Relaxed point defects in RbCuTe (P63/mmc)

Each is one defect in a periodic cell, named by the atoms that it adds and removes. Nearby atoms may have rearranged, and its site needn't be the most stable one. Unless it was free, the lattice is the bulk crystal's, which may come from another functional.

One interstitial H atom (Cu18HRb18Te18, charge +1), loosely relaxed in r2SCAN:
55
Lattice="0 0 10.76 13.3947 0 0 6.6974 11.6002 0" pbc="T T T"
Rb 15.614 3.848 0
Rb 6.704 3.895 0.045
Rb 8.918 7.724 0.035
Rb 13.391 7.733 0.023
Rb 17.847 7.736 0.024
Rb 15.617 11.593 0.028
Rb 11.077 3.92 0.093
Rb 11.214 11.566 0.056
Te 2.233 1.289 2.69
Te 6.702 1.301 2.69
Te 11.162 1.297 2.688
Cu 4.462 2.582 2.69
Cu 8.927 2.589 2.691
Cu 13.394 2.579 2.69
Te 4.447 5.16 2.69
Te 8.903 5.178 2.692
Te 13.394 5.156 2.691
Cu 11.157 6.445 2.692
Cu 6.667 6.466 2.693
Cu 15.617 6.451 2.69
Te 6.69 9.04 2.69
Te 11.162 9.018 2.691
Te 15.623 9.027 2.686
Cu 8.93 10.311 2.69
Cu 13.396 10.314 2.69
Cu 17.852 10.32 2.692
Rb 6.702 3.895 5.335
Rb 11.083 3.917 5.288
Rb 8.917 7.725 5.344
Rb 11.215 11.566 5.324
Rb 0.003 0.007 5.382
Rb 15.614 3.848 5.383
Rb 13.392 7.734 5.357
Rb 17.846 7.736 5.355
Rb 15.617 11.591 5.351
Cu 2.718 1.024 8.071
Cu 6.733 1.25 8.072
Cu 11.052 1.218 8.066
H 1.331 1.926 8.119
Te 4.572 2.636 8.075
Te 8.914 2.593 8.067
Te 13.116 2.688 8.075
Cu 4.455 5.206 8.069
Cu 8.908 5.16 8.072
Cu 13.372 5.219 8.068
Te 6.692 6.446 8.065
Te 11.132 6.433 8.068
Te 15.61 6.432 8.068
Cu 6.648 9.005 8.071
Cu 11.196 8.985 8.072
Cu 15.606 9.004 8.071
Te 8.929 10.207 8.066
Te 13.392 10.295 8.07
Te 17.83 10.285 8.07
Rb 0.004 0.006 10.758

One interstitial H atom (Cu18HRb18Te18, charge -1), relaxed in r2SCAN:
55
Lattice="0 0 10.76 13.3947 0 0 6.6974 11.6002 0" pbc="T T T"
Rb 0.017 0.007 0.005
Rb 4.446 0.008 0.004
Rb 2.232 3.842 0.003
Te 8.931 5.157 2.644
Te 6.697 1.292 2.707
Te 11.168 1.293 2.708
Cu 8.931 2.576 2.683
Te 4.466 5.16 2.701
Te 13.396 5.159 2.699
Cu 6.696 6.448 2.684
Cu 11.164 6.447 2.684
Cu 15.627 6.445 2.697
Te 6.702 9.026 2.706
Te 11.163 9.026 2.704
Te 15.628 9.027 2.685
Cu 13.392 10.315 2.697
Cu 17.864 10.315 2.697
Te 2.236 1.293 2.837
Cu 4.457 2.577 2.775
Cu 13.409 2.576 2.774
Cu 8.932 10.327 2.773
Rb 0.022 0.007 5.438
Rb 4.448 0.001 5.435
Rb 8.93 0.004 5.395
Rb 2.23 3.855 5.43
Rb 6.72 3.879 5.369
Rb 11.14 3.879 5.37
Rb 4.47 7.731 5.393
Rb 8.929 7.706 5.371
Rb 13.391 7.731 5.392
Te 4.485 2.586 7.951
Te 13.372 2.587 7.961
Te 8.929 10.273 7.975
Cu 6.689 1.296 8.061
Cu 11.168 1.297 8.061
Te 8.927 2.57 8.079
Cu 4.473 5.141 8.062
Cu 13.385 5.141 8.062
Cu 8.929 5.15 8.08
Te 6.694 6.437 8.081
Te 11.161 6.438 8.078
Te 15.625 6.439 8.084
Cu 6.711 9.014 8.063
Cu 11.148 9.014 8.062
Cu 15.627 9.019 8.077
Te 13.392 10.303 8.084
Te 17.859 10.305 8.082
Cu 2.235 1.293 8.558
H 2.228 1.279 10.142
Rb 6.652 3.838 10.732
Rb 11.204 3.84 10.734
Rb 8.932 7.774 10.735
Rb 8.93 0.007 10.751
Rb 4.47 7.729 10.751
Rb 13.391 7.73 10.751

One interstitial H atom (Cu18HRb18Te18, atomic moments summing to 0.8 μB), relaxed in r2SCAN:
55
Lattice="0 0 10.76 13.3947 0 0 6.6974 11.6002 0" pbc="T T T"
Rb 8.929 0.003 0.023
Rb 13.376 0.005 0.039
Rb 2.23 3.846 0.04
Rb 6.663 3.847 0.004
Rb 11.193 3.848 0.004
Rb 4.468 7.731 0.018
Rb 8.929 7.744 0.021
Rb 13.393 7.73 0.02
Rb 11.183 11.599 0.036
Te 6.699 1.295 2.713
Te 11.167 1.296 2.713
Cu 4.459 2.574 2.7
Cu 8.931 2.576 2.685
Cu 13.409 2.571 2.71
Te 4.465 5.16 2.693
Te 8.93 5.16 2.662
Te 13.396 5.159 2.694
Cu 6.695 6.446 2.683
Cu 11.163 6.444 2.683
Cu 15.626 6.443 2.697
Te 6.701 9.028 2.706
Te 11.166 9.026 2.706
Te 15.63 9.029 2.693
Cu 8.932 10.321 2.697
Cu 13.394 10.313 2.702
Cu 17.862 10.314 2.701
Te 2.24 1.292 2.792
Rb 8.93 0.004 5.382
Rb 6.718 3.879 5.356
Rb 11.14 3.881 5.357
Rb 15.627 3.871 5.395
Rb 8.929 7.716 5.356
Rb 13.399 7.726 5.377
Rb 17.854 7.728 5.377
Rb 6.716 11.593 5.407
Rb 11.146 11.591 5.406
Te 4.489 2.59 7.97
Te 13.365 2.593 7.965
Cu 6.699 1.3 8.067
Cu 11.161 1.301 8.066
Te 8.927 2.575 8.09
Cu 4.473 5.157 8.065
Cu 8.929 5.161 8.083
Cu 13.386 5.16 8.067
Te 6.698 6.442 8.069
Te 11.154 6.442 8.073
Te 15.624 6.437 8.104
Cu 6.699 9.027 8.077
Cu 11.161 9.026 8.077
Cu 15.628 9.023 8.082
Te 8.927 10.259 8.076
Te 13.396 10.302 8.076
Te 17.854 10.304 8.079
Cu 2.233 1.321 8.537
H 2.239 1.202 10.084
